Relaxed surfaces of WN4Si2 (P63/mmc)

Miller indices refer to the conventional cell with roughly a = 2.9 Å, c = 20.6 Å. A slab's termination, or an adsorbate's site, needn't be the most stable one. Unless it was free, the lattice is the bulk crystal's, which may come from another functional.

A (0001) slab (8 N, 4 Si and 2 W atoms), relaxed in r2SCAN:
14
Lattice="2.8974 0 0 -1.4487 2.5092 0 0 0 31.7676" pbc="T T F"
N 0 1.673 7.369
Si 1.449 0.836 7.86
N 1.449 0.836 9.595
W 0 0 10.846
N 1.449 0.836 12.097
Si 1.449 0.836 13.832
N 0 1.673 14.322
N 1.449 0.836 17.446
Si 0 1.673 17.935
N 0 1.673 19.671
W 0 0 20.922
N 0 1.673 22.172
Si 0 1.673 23.907
N 1.449 0.836 24.399
